Relaxed surfaces of Fe2RhBO6 (P21/c)

Miller indices refer to the conventional cell with roughly a = 8.6 Å, b = 4.5 Å, c = 10.1 Å, beta = 90.1°. A slab's termination, or an adsorbate's site, needn't be the most stable one. Unless it was free, the lattice is the bulk crystal's, which may come from another functional.

A (001) slab with O added as an adsorbate (B16Fe32O97Rh16), relaxed in r2SCAN+U with the first 56 atoms held:
161
Lattice="8.968 0 0 0 17.1207 0 0 0 23.8084" pbc="T T F"
O 5.535 13.553 5.95
O 1.052 4.993 5.95
O 5.536 4.993 5.95
O 1.197 7.989 5.966
O 5.69 7.989 5.965
O 1.053 13.553 5.95
O 1.203 16.549 5.966
O 5.684 16.549 5.966
O 1.217 2.214 6.509
O 5.702 2.214 6.509
O 1.219 10.775 6.509
O 5.7 10.774 6.508
Fe 1.92 6.439 6.582
Fe 6.408 6.436 6.582
Fe 1.923 14.998 6.583
Fe 6.405 14.998 6.582
Fe 0.165 0.551 6.892
Fe 4.648 0.553 6.893
Fe 0.162 9.114 6.894
Fe 4.65 9.11 6.892
Rh 0.03 3.765 6.981
Rh 4.513 3.765 6.981
Rh 0.03 12.326 6.981
Rh 4.513 12.325 6.981
O 3.433 5.363 7.687
O 7.917 5.364 7.688
O 3.433 13.924 7.688
O 7.917 13.924 7.686
B 1.881 2.178 7.811
O 3.306 2.18 7.842
B 6.365 2.179 7.812
O 7.79 2.181 7.844
O 3.511 7.725 7.798
O 7.996 7.726 7.803
B 1.881 10.739 7.812
O 3.306 10.741 7.845
B 6.364 10.738 7.811
O 7.79 10.739 7.841
O 3.512 16.286 7.802
O 7.996 16.286 7.8
O 1.049 6.493 8.422
B 4.091 6.512 8.412
O 5.533 6.493 8.421
B 8.575 6.513 8.414
O 1.049 15.053 8.422
B 4.091 15.073 8.414
O 5.533 15.054 8.422
B 8.575 15.073 8.413
O 1.249 1.009 8.532
O 5.733 1.01 8.533
O 1.249 9.57 8.533
O 5.733 9.569 8.532
O 5.649 11.932 8.55
O 1.165 3.372 8.55
O 5.649 3.372 8.55
O 1.164 11.933 8.551
Rh 2.201 4.964 9.293
Rh 6.681 4.965 9.314
Rh 2.199 13.521 9.302
Rh 6.684 13.52 9.299
Fe 2.229 16.641 9.338
Fe 2.225 8.077 9.358
Fe 6.723 8.086 9.36
Fe 6.715 16.641 9.351
Fe 8.776 2.196 9.75
Fe 4.326 2.192 9.762
O 7.977 6.449 9.81
O 3.494 6.452 9.806
Fe 4.315 10.745 9.764
Fe 8.802 10.746 9.764
O 3.491 15.01 9.807
O 7.976 15.01 9.806
O 3.325 3.688 10.276
O 7.762 3.667 10.33
O 3.305 12.236 10.301
O 7.792 12.234 10.296
O 3.304 0.741 10.361
O 7.771 0.745 10.367
O 3.293 9.305 10.368
O 7.791 9.303 10.379
O 1.181 7.801 10.949
O 1.184 16.372 10.933
O 5.662 16.376 10.933
O 1.172 4.875 10.992
O 5.669 4.91 11.033
O 5.688 7.815 10.956
O 5.667 13.447 11.008
O 1.181 13.451 11.012
O 0.989 2.084 11.464
O 5.449 2.119 11.526
Fe 4.654 6.383 11.549
O 0.999 10.674 11.509
O 5.485 10.674 11.495
Fe 0.163 14.93 11.547
Fe 4.653 14.928 11.541
Fe 0.151 6.348 11.587
Fe 2.254 0.473 11.924
Fe 6.718 0.485 11.953
Rh 2.289 3.593 11.973
Rh 6.743 3.612 12.04
Fe 2.243 9.036 11.953
Fe 6.769 9.018 11.981
Rh 2.287 12.166 12.011
Rh 6.773 12.162 12.004
O 3.314 5.197 12.749
O 3.292 7.57 12.741
B 0.365 2.05 12.839
O 7.801 5.175 12.819
O 7.729 7.541 12.825
O 3.312 13.769 12.763
O 7.799 13.755 12.756
O 3.227 16.135 12.791
O 7.711 16.115 12.773
B 4.86 2.049 12.923
O 7.905 2.047 12.858
O 3.412 2.066 12.906
B 0.402 10.615 12.907
O 3.444 10.633 12.881
B 4.885 10.621 12.882
O 7.928 10.633 12.891
O 1.223 6.413 13.43
O 5.443 0.825 13.507
O 0.977 0.857 13.527
O 1.048 3.185 13.521
B 2.629 6.435 13.459
O 0.988 9.408 13.526
O 5.483 9.417 13.502
B 7.078 14.946 13.492
O 1.173 14.955 13.474
B 2.597 14.959 13.503
O 5.652 14.952 13.461
O 5.709 6.345 13.61
B 7.154 6.312 13.583
O 1.056 11.769 13.626
O 5.532 11.776 13.613
O 5.474 3.19 13.681
Rh 4.452 13.368 14.328
Rh 8.931 13.36 14.329
Rh 0.192 4.775 14.359
Rh 4.357 4.827 14.378
Fe 4.39 8.029 14.409
Fe 4.33 16.578 14.411
Fe 8.777 16.556 14.423
Fe 8.811 8.018 14.454
Fe 2.387 2.01 14.647
Fe 7.064 2.147 14.732
Fe 2.581 10.681 14.722
Fe 7.044 10.692 14.728
O 3.278 6.423 14.775
O 3.267 14.936 14.806
O 7.728 14.902 14.8
O 7.897 6.336 14.858
O 7.755 0.562 15.343
O 3.343 0.661 15.35
O 8.011 3.528 15.29
O 2.855 3.791 15.3
O 3.342 9.149 15.334
O 7.753 9.15 15.358
O 3.432 12.14 15.359
O 7.913 12.138 15.364
O 1.662 4.459 15.736

A (001) slab with O added as an adsorbate (B16Fe32O97Rh16, net moment 2 μB), relaxed in r2SCAN+U with the first 56 atoms held:
161
Lattice="8.968 0 0 0 17.1207 0 0 0 23.8084" pbc="T T F"
O 5.535 13.553 5.95
O 1.052 4.993 5.95
O 5.536 4.993 5.95
O 1.197 7.989 5.966
O 5.69 7.989 5.965
O 1.053 13.553 5.95
O 1.203 16.549 5.966
O 5.684 16.549 5.966
O 1.217 2.214 6.509
O 5.702 2.214 6.509
O 1.219 10.775 6.509
O 5.7 10.774 6.508
Fe 1.92 6.439 6.582
Fe 6.408 6.436 6.582
Fe 1.923 14.998 6.583
Fe 6.405 14.998 6.582
Fe 0.165 0.551 6.892
Fe 4.648 0.553 6.893
Fe 0.162 9.114 6.894
Fe 4.65 9.11 6.892
Rh 0.03 3.765 6.981
Rh 4.513 3.765 6.981
Rh 0.03 12.326 6.981
Rh 4.513 12.325 6.981
O 3.433 5.363 7.687
O 7.917 5.364 7.688
O 3.433 13.924 7.688
O 7.917 13.924 7.686
B 1.881 2.178 7.811
O 3.306 2.18 7.842
B 6.365 2.179 7.812
O 7.79 2.181 7.844
O 3.511 7.725 7.798
O 7.996 7.726 7.803
B 1.881 10.739 7.812
O 3.306 10.741 7.845
B 6.364 10.738 7.811
O 7.79 10.739 7.841
O 3.512 16.286 7.802
O 7.996 16.286 7.8
O 1.049 6.493 8.422
B 4.091 6.512 8.412
O 5.533 6.493 8.421
B 8.575 6.513 8.414
O 1.049 15.053 8.422
B 4.091 15.073 8.414
O 5.533 15.054 8.422
B 8.575 15.073 8.413
O 1.249 1.009 8.532
O 5.733 1.01 8.533
O 1.249 9.57 8.533
O 5.733 9.569 8.532
O 5.649 11.932 8.55
O 1.165 3.372 8.55
O 5.649 3.372 8.55
O 1.164 11.933 8.551
Rh 2.199 4.962 9.302
Rh 6.684 4.963 9.303
Rh 2.198 13.52 9.301
Rh 6.682 13.521 9.299
Fe 2.235 8.088 9.362
Fe 6.718 8.083 9.351
Fe 2.23 16.644 9.351
Fe 6.72 16.647 9.351
Fe 4.313 2.189 9.762
Fe 8.797 2.192 9.762
O 3.491 6.45 9.806
O 7.978 6.45 9.809
Fe 4.307 10.749 9.758
Fe 8.799 10.746 9.762
O 3.49 15.01 9.807
O 7.974 15.01 9.807
O 3.302 3.672 10.3
O 7.784 3.673 10.303
O 3.301 12.234 10.3
O 7.781 12.231 10.303
O 3.296 0.742 10.374
O 7.784 0.743 10.374
O 3.296 9.308 10.382
O 7.779 9.308 10.369
O 1.191 7.822 10.944
O 5.671 7.813 10.935
O 1.184 16.369 10.94
O 5.67 16.377 10.938
O 1.181 4.887 11.012
O 5.666 4.888 11.013
O 1.176 13.443 11.005
O 5.662 13.455 11.007
O 0.99 2.109 11.503
O 5.475 2.109 11.505
Fe 4.649 6.373 11.541
O 0.984 10.67 11.498
O 5.445 10.685 11.489
Fe 0.165 14.923 11.547
Fe 4.646 14.938 11.531
Fe 0.179 6.381 11.559
Fe 2.244 0.474 11.957
Fe 6.736 0.476 11.959
Rh 2.285 3.597 12.01
Rh 6.768 3.599 12.012
Fe 2.257 9.047 11.982
Fe 6.736 9.038 11.955
Rh 2.272 12.149 12.011
Rh 6.754 12.158 12.003
O 3.327 5.182 12.763
O 7.805 5.188 12.765
O 3.243 7.543 12.77
O 7.724 7.552 12.777
O 3.307 13.731 12.752
O 7.803 13.739 12.763
O 3.235 16.098 12.773
O 7.702 16.099 12.783
B 0.39 2.044 12.897
B 4.874 2.045 12.897
O 3.433 2.062 12.889
O 7.917 2.066 12.89
B 0.386 10.607 12.897
O 3.397 10.632 12.933
B 4.833 10.599 12.882
O 7.909 10.632 12.885
O 0.965 0.826 13.505
O 5.451 0.826 13.506
O 1.185 6.373 13.462
B 2.608 6.382 13.498
O 5.67 6.387 13.477
B 7.1 6.388 13.501
O 0.95 9.384 13.497
O 5.455 9.399 13.462
O 1.183 14.927 13.478
B 2.602 14.936 13.494
O 5.653 14.899 13.48
B 7.084 14.925 13.506
O 1.052 3.19 13.624
O 5.534 3.19 13.628
O 1.046 11.762 13.603
O 5.511 11.755 13.608
Rh 4.458 4.795 14.334
Rh 8.947 4.799 14.33
Rh 4.439 13.31 14.314
Rh 8.926 13.336 14.338
Fe 4.374 7.988 14.389
Fe 8.785 8.041 14.449
Fe 4.32 16.575 14.409
Fe 8.793 16.564 14.42
Fe 2.556 2.123 14.726
Fe 7.049 2.132 14.733
Fe 7.016 10.679 14.721
O 7.767 6.35 14.803
O 3.273 6.354 14.799
O 3.29 14.886 14.79
O 7.748 14.901 14.805
Fe 2.434 10.637 14.898
O 3.266 0.558 15.333
O 7.758 0.571 15.342
O 7.651 9.1 15.324
O 3.438 9.202 15.303
O 3.397 12.193 15.316
O 7.809 12.169 15.33
O 3.431 3.564 15.357
O 7.921 3.573 15.362
O 1.369 10.585 16.106

A (001) slab with O added as an adsorbate (B16Fe32O97Rh16), relaxed in r2SCAN+U with the first 56 atoms held:
161
Lattice="8.968 0 0 0 17.1207 0 0 0 23.8084" pbc="T T F"
O 5.535 13.553 5.95
O 1.052 4.993 5.95
O 5.536 4.993 5.95
O 1.197 7.989 5.966
O 5.69 7.989 5.965
O 1.053 13.553 5.95
O 1.203 16.549 5.966
O 5.684 16.549 5.966
O 1.217 2.214 6.509
O 5.702 2.214 6.509
O 1.219 10.775 6.509
O 5.7 10.774 6.508
Fe 1.92 6.439 6.582
Fe 6.408 6.436 6.582
Fe 1.923 14.998 6.583
Fe 6.405 14.998 6.582
Fe 0.165 0.551 6.892
Fe 4.648 0.553 6.893
Fe 0.162 9.114 6.894
Fe 4.65 9.11 6.892
Rh 0.03 3.765 6.981
Rh 4.513 3.765 6.981
Rh 0.03 12.326 6.981
Rh 4.513 12.325 6.981
O 3.433 5.363 7.687
O 7.917 5.364 7.688
O 3.433 13.924 7.688
O 7.917 13.924 7.686
B 1.881 2.178 7.811
O 3.306 2.18 7.842
B 6.365 2.179 7.812
O 7.79 2.181 7.844
O 3.511 7.725 7.798
O 7.996 7.726 7.803
B 1.881 10.739 7.812
O 3.306 10.741 7.845
B 6.364 10.738 7.811
O 7.79 10.739 7.841
O 3.512 16.286 7.802
O 7.996 16.286 7.8
O 1.049 6.493 8.422
B 4.091 6.512 8.412
O 5.533 6.493 8.421
B 8.575 6.513 8.414
O 1.049 15.053 8.422
B 4.091 15.073 8.414
O 5.533 15.054 8.422
B 8.575 15.073 8.413
O 1.249 1.009 8.532
O 5.733 1.01 8.533
O 1.249 9.57 8.533
O 5.733 9.569 8.532
O 5.649 11.932 8.55
O 1.165 3.372 8.55
O 5.649 3.372 8.55
O 1.164 11.933 8.551
Rh 2.199 4.962 9.301
Rh 6.684 4.963 9.303
Rh 2.199 13.52 9.302
Rh 6.683 13.521 9.298
Fe 6.719 16.646 9.349
Fe 2.235 8.088 9.362
Fe 6.718 8.084 9.354
Fe 2.231 16.644 9.351
Fe 4.312 2.188 9.761
Fe 8.797 2.192 9.761
O 3.491 6.45 9.806
O 7.977 6.45 9.809
Fe 4.308 10.749 9.76
Fe 8.799 10.745 9.763
O 3.491 15.01 9.808
O 7.975 15.009 9.806
O 3.301 3.672 10.299
O 7.784 3.673 10.301
O 3.301 12.234 10.302
O 7.783 12.231 10.299
O 3.295 0.742 10.375
O 7.784 0.743 10.372
O 3.294 9.308 10.382
O 7.776 9.309 10.374
O 1.188 7.825 10.945
O 5.668 7.817 10.938
O 1.185 16.368 10.941
O 5.669 16.377 10.936
O 1.18 4.887 11.01
O 5.665 4.888 11.012
O 1.178 13.444 11.008
O 5.661 13.452 11.002
O 0.989 2.107 11.502
O 5.475 2.109 11.503
Fe 4.649 6.374 11.544
O 0.985 10.672 11.502
O 5.442 10.682 11.496
Fe 0.164 14.923 11.546
Fe 4.649 14.935 11.534
Fe 0.177 6.38 11.557
Fe 2.243 0.474 11.957
Fe 6.736 0.477 11.954
Rh 2.284 3.596 12.008
Rh 6.768 3.599 12.01
Fe 2.258 9.045 11.981
Fe 6.729 9.042 11.96
Rh 2.273 12.152 12.015
Rh 6.753 12.159 11.999
O 3.324 5.18 12.758
O 7.804 5.188 12.762
O 3.241 7.542 12.769
O 7.719 7.553 12.778
O 3.31 13.732 12.766
O 7.802 13.742 12.757
O 3.232 16.1 12.781
O 7.705 16.102 12.777
B 0.389 2.044 12.896
B 4.875 2.046 12.895
O 3.433 2.062 12.888
O 7.916 2.065 12.888
B 0.382 10.612 12.898
O 3.395 10.63 12.94
B 4.833 10.611 12.894
O 7.907 10.633 12.886
O 0.964 0.827 13.507
O 5.452 0.826 13.503
O 1.182 6.374 13.46
B 2.605 6.379 13.496
O 5.666 6.382 13.474
B 7.094 6.385 13.499
O 0.951 9.393 13.51
O 5.456 9.414 13.489
O 1.183 14.928 13.488
B 2.6 14.938 13.496
O 5.65 14.901 13.458
B 7.08 14.929 13.495
O 1.051 3.191 13.622
O 5.535 3.189 13.626
O 1.043 11.769 13.606
O 5.515 11.774 13.597
Rh 4.454 4.792 14.33
Rh 8.945 4.799 14.328
Rh 8.912 13.337 14.339
Fe 4.361 7.99 14.4
Fe 8.783 8.031 14.445
Rh 4.433 13.327 14.352
Fe 4.326 16.586 14.408
Fe 8.79 16.563 14.418
Fe 2.552 2.124 14.725
Fe 7.05 2.132 14.732
Fe 7.007 10.673 14.722
O 3.268 6.342 14.796
O 7.761 6.346 14.801
O 3.295 14.892 14.799
O 7.734 14.903 14.799
Fe 2.404 10.605 14.87
O 3.268 0.561 15.334
O 7.755 0.571 15.34
O 3.385 9.148 15.323
O 7.673 9.105 15.33
O 7.783 12.174 15.323
O 3.43 3.561 15.355
O 7.923 3.572 15.362
O 3.582 12.099 15.355
O 1.417 10.763 16.148

A (001) slab with O2H added as an adsorbate (B16Fe32HO98Rh16, net moment 0.7 μB), relaxed in r2SCAN+U with the first 56 atoms held:
163
Lattice="8.968 0 0 0 17.1207 0 0 0 23.8084" pbc="T T F"
O 5.535 13.553 5.95
O 1.052 4.993 5.95
O 5.536 4.993 5.95
O 1.197 7.989 5.966
O 5.69 7.989 5.965
O 1.053 13.553 5.95
O 1.203 16.549 5.966
O 5.684 16.549 5.966
O 1.217 2.214 6.509
O 5.702 2.214 6.509
O 1.219 10.775 6.509
O 5.7 10.774 6.508
Fe 1.92 6.439 6.582
Fe 6.408 6.436 6.582
Fe 1.923 14.998 6.583
Fe 6.405 14.998 6.582
Fe 0.165 0.551 6.892
Fe 4.648 0.553 6.893
Fe 0.162 9.114 6.894
Fe 4.65 9.11 6.892
Rh 0.03 3.765 6.981
Rh 4.513 3.765 6.981
Rh 0.03 12.326 6.981
Rh 4.513 12.325 6.981
O 3.433 5.363 7.687
O 7.917 5.364 7.688
O 3.433 13.924 7.688
O 7.917 13.924 7.686
B 1.881 2.178 7.811
O 3.306 2.18 7.842
B 6.365 2.179 7.812
O 7.79 2.181 7.844
O 3.511 7.725 7.798
O 7.996 7.726 7.803
B 1.881 10.739 7.812
O 3.306 10.741 7.845
B 6.364 10.738 7.811
O 7.79 10.739 7.841
O 3.512 16.286 7.802
O 7.996 16.286 7.8
O 1.049 6.493 8.422
B 4.091 6.512 8.412
O 5.533 6.493 8.421
B 8.575 6.513 8.414
O 1.049 15.053 8.422
B 4.091 15.073 8.414
O 5.533 15.054 8.422
B 8.575 15.073 8.413
O 1.249 1.009 8.532
O 5.733 1.01 8.533
O 1.249 9.57 8.533
O 5.733 9.569 8.532
O 5.649 11.932 8.55
O 1.165 3.372 8.55
O 5.649 3.372 8.55
O 1.164 11.933 8.551
Rh 2.196 4.959 9.303
Rh 6.68 4.962 9.299
Rh 2.198 13.521 9.303
Rh 6.688 13.524 9.306
Fe 2.231 8.084 9.35
Fe 6.718 8.085 9.351
Fe 2.235 16.65 9.363
Fe 6.722 16.644 9.355
Fe 4.303 2.183 9.759
Fe 8.798 2.187 9.764
O 3.489 6.451 9.806
O 7.973 6.45 9.807
Fe 4.318 10.748 9.763
Fe 8.8 10.754 9.765
O 3.493 15.008 9.807
O 7.981 15.009 9.808
O 3.292 3.67 10.304
O 7.777 3.674 10.306
O 3.307 12.233 10.297
O 7.788 12.235 10.306
O 3.292 0.743 10.382
O 7.784 0.747 10.368
O 3.3 9.302 10.374
O 7.784 9.305 10.374
O 1.184 7.812 10.94
O 5.667 7.815 10.939
O 1.192 16.379 10.94
O 5.683 16.368 10.938
O 1.172 4.889 11.007
O 5.654 4.899 11.001
O 1.185 13.443 11.013
O 5.677 13.449 11.02
O 0.973 2.113 11.493
O 5.445 2.138 11.465
Fe 0.159 6.367 11.544
Fe 4.639 6.376 11.538
O 0.996 10.672 11.506
O 5.484 10.673 11.509
Fe 4.652 14.934 11.529
Fe 0.193 14.95 11.59
Fe 2.248 0.473 11.992
Fe 6.769 0.454 11.971
Rh 2.259 3.585 12.012
Rh 6.74 3.601 11.998
Fe 2.248 9.034 11.956
Fe 6.735 9.036 11.956
Rh 2.299 12.157 12.009
Rh 6.78 12.161 12.021
B 4.817 2.029 12.841
O 3.299 5.17 12.759
O 7.788 5.183 12.758
O 3.228 7.535 12.779
O 7.699 7.543 12.785
O 3.369 13.72 12.759
O 7.821 13.743 12.787
O 3.26 16.082 12.758
O 7.76 16.108 12.795
B 0.369 2.042 12.892
O 3.383 2.051 12.892
O 7.89 2.076 12.881
B 0.401 10.607 12.898
O 3.445 10.62 12.891
B 4.886 10.599 12.901
O 7.928 10.629 12.896
O 5.428 0.828 13.404
O 1.218 14.875 13.433
O 0.921 0.822 13.483
O 5.643 6.346 13.482
O 1.17 6.37 13.475
B 2.592 6.37 13.495
B 7.073 6.37 13.505
O 0.974 9.387 13.508
O 5.458 9.379 13.505
B 2.629 14.917 13.488
O 5.705 14.953 13.509
B 7.144 14.97 13.522
O 1.027 3.196 13.611
O 5.482 3.187 13.601
O 5.551 11.74 13.638
O 1.066 11.75 13.628
Rh 4.405 4.746 14.339
Rh 8.916 4.776 14.326
Rh 4.478 13.343 14.345
Rh 0.009 13.364 14.337
Fe 4.327 8 14.406
Fe 8.796 8.003 14.414
Fe 4.465 16.499 14.352
Fe 8.772 16.682 14.645
Fe 6.957 2.151 14.699
Fe 2.571 10.674 14.726
Fe 7.067 10.7 14.735
O 3.268 6.321 14.799
O 7.742 6.341 14.803
O 3.286 14.898 14.793
O 7.815 14.92 14.824
Fe 2.446 2.016 14.897
O 3.492 0.526 15.334
O 7.403 0.526 15.305
O 3.394 3.566 15.336
O 7.852 3.585 15.333
O 3.283 9.112 15.335
O 7.776 9.142 15.345
O 3.443 12.116 15.361
O 7.93 12.149 15.362
H 2.154 16.931 15.96
O 1.169 17.073 16.138
O 1.131 1.404 16.161

A (001) slab with O2H added as an adsorbate (B16Fe32HO98Rh16, net moment 1 μB), relaxed in r2SCAN+U with the first 56 atoms held:
163
Lattice="8.968 0 0 0 17.1207 0 0 0 23.8084" pbc="T T F"
O 5.535 13.553 5.95
O 1.052 4.993 5.95
O 5.536 4.993 5.95
O 1.197 7.989 5.966
O 5.69 7.989 5.965
O 1.053 13.553 5.95
O 1.203 16.549 5.966
O 5.684 16.549 5.966
O 1.217 2.214 6.509
O 5.702 2.214 6.509
O 1.219 10.775 6.509
O 5.7 10.774 6.508
Fe 1.92 6.439 6.582
Fe 6.408 6.436 6.582
Fe 1.923 14.998 6.583
Fe 6.405 14.998 6.582
Fe 0.165 0.551 6.892
Fe 4.648 0.553 6.893
Fe 0.162 9.114 6.894
Fe 4.65 9.11 6.892
Rh 0.03 3.765 6.981
Rh 4.513 3.765 6.981
Rh 0.03 12.326 6.981
Rh 4.513 12.325 6.981
O 3.433 5.363 7.687
O 7.917 5.364 7.688
O 3.433 13.924 7.688
O 7.917 13.924 7.686
B 1.881 2.178 7.811
O 3.306 2.18 7.842
B 6.365 2.179 7.812
O 7.79 2.181 7.844
O 3.511 7.725 7.798
O 7.996 7.726 7.803
B 1.881 10.739 7.812
O 3.306 10.741 7.845
B 6.364 10.738 7.811
O 7.79 10.739 7.841
O 3.512 16.286 7.802
O 7.996 16.286 7.8
O 1.049 6.493 8.422
B 4.091 6.512 8.412
O 5.533 6.493 8.421
B 8.575 6.513 8.414
O 1.049 15.053 8.422
B 4.091 15.073 8.414
O 5.533 15.054 8.422
B 8.575 15.073 8.413
O 1.249 1.009 8.532
O 5.733 1.01 8.533
O 1.249 9.57 8.533
O 5.733 9.569 8.532
O 5.649 11.932 8.55
O 1.165 3.372 8.55
O 5.649 3.372 8.55
O 1.164 11.933 8.551
Rh 2.199 4.961 9.303
Rh 6.683 4.963 9.293
Rh 2.199 13.522 9.303
Rh 6.683 13.522 9.3
Fe 2.227 8.08 9.357
Fe 6.72 8.086 9.352
Fe 2.233 16.646 9.362
Fe 6.715 16.643 9.351
Fe 4.306 2.188 9.758
Fe 8.796 2.184 9.755
O 7.975 6.45 9.806
O 3.492 6.451 9.807
Fe 4.309 10.745 9.764
Fe 8.801 10.751 9.762
O 3.491 15.01 9.809
O 7.975 15.011 9.807
O 3.303 3.675 10.304
O 7.79 3.675 10.284
O 3.3 12.232 10.302
O 7.786 12.233 10.299
O 3.29 0.749 10.379
O 7.775 0.745 10.373
O 3.293 9.3 10.38
O 7.787 9.305 10.373
O 5.673 7.821 10.941
O 1.186 16.384 10.946
O 5.661 16.378 10.936
O 1.18 4.89 11.009
O 5.658 4.891 10.992
O 1.186 7.798 10.953
O 1.179 13.449 11.012
O 5.664 13.447 11.009
O 0.981 2.117 11.494
O 5.448 2.1 11.488
Fe 4.655 6.377 11.539
O 0.995 10.669 11.507
O 5.477 10.67 11.505
Fe 0.17 14.939 11.549
Fe 0.154 6.351 11.562
Fe 4.654 14.932 11.553
Fe 2.249 0.498 11.976
Fe 6.717 0.484 11.953
Rh 2.273 3.597 12.013
Rh 6.756 3.602 11.98
Fe 2.243 9.025 11.965
Fe 6.746 9.036 11.961
Rh 2.283 12.161 12.011
Rh 6.769 12.162 12.008
O 7.801 5.194 12.747
O 3.324 5.169 12.784
O 3.237 7.538 12.797
O 7.729 7.552 12.784
O 3.313 13.757 12.764
O 7.802 13.752 12.756
O 3.226 16.124 12.786
O 7.705 16.116 12.774
B 0.374 2.047 12.886
O 3.393 2.085 12.919
B 4.824 2.065 12.88
O 7.9 2.067 12.874
B 0.393 10.605 12.899
O 3.436 10.627 12.89
B 4.877 10.617 12.896
O 7.919 10.628 12.889
O 5.67 6.356 13.443
O 0.946 0.837 13.505
O 5.431 0.869 13.527
O 1.208 6.345 13.538
B 2.623 6.368 13.526
B 7.106 6.354 13.485
O 0.971 9.391 13.513
O 5.463 9.403 13.514
O 1.173 14.944 13.471
O 5.655 14.941 13.459
B 7.079 14.946 13.493
B 2.598 14.951 13.502
O 1.029 3.2 13.599
O 5.517 3.223 13.551
O 1.049 11.756 13.626
O 5.533 11.766 13.622
Rh 4.506 4.786 14.339
Rh 4.454 13.367 14.33
Rh 8.932 13.359 14.329
Rh 8.922 4.748 14.382
Fe 4.335 8.039 14.414
Fe 8.805 7.995 14.426
Fe 4.277 16.61 14.428
Fe 8.79 16.575 14.415
Fe 6.978 2.09 14.689
Fe 2.558 10.694 14.726
Fe 7.051 10.682 14.729
O 3.351 6.337 14.817
O 7.75 6.343 14.806
O 3.266 14.923 14.805
O 7.742 14.908 14.797
Fe 2.392 2.16 14.903
O 7.741 0.574 15.331
O 7.584 3.664 15.298
O 3.275 9.135 15.342
O 7.772 9.132 15.348
O 3.251 0.616 15.359
O 3.698 3.536 15.36
O 3.431 12.135 15.359
O 7.912 12.131 15.362
O 0.892 4.261 16.181
O 1.278 2.863 16.299
H 0.035 4.183 16.652
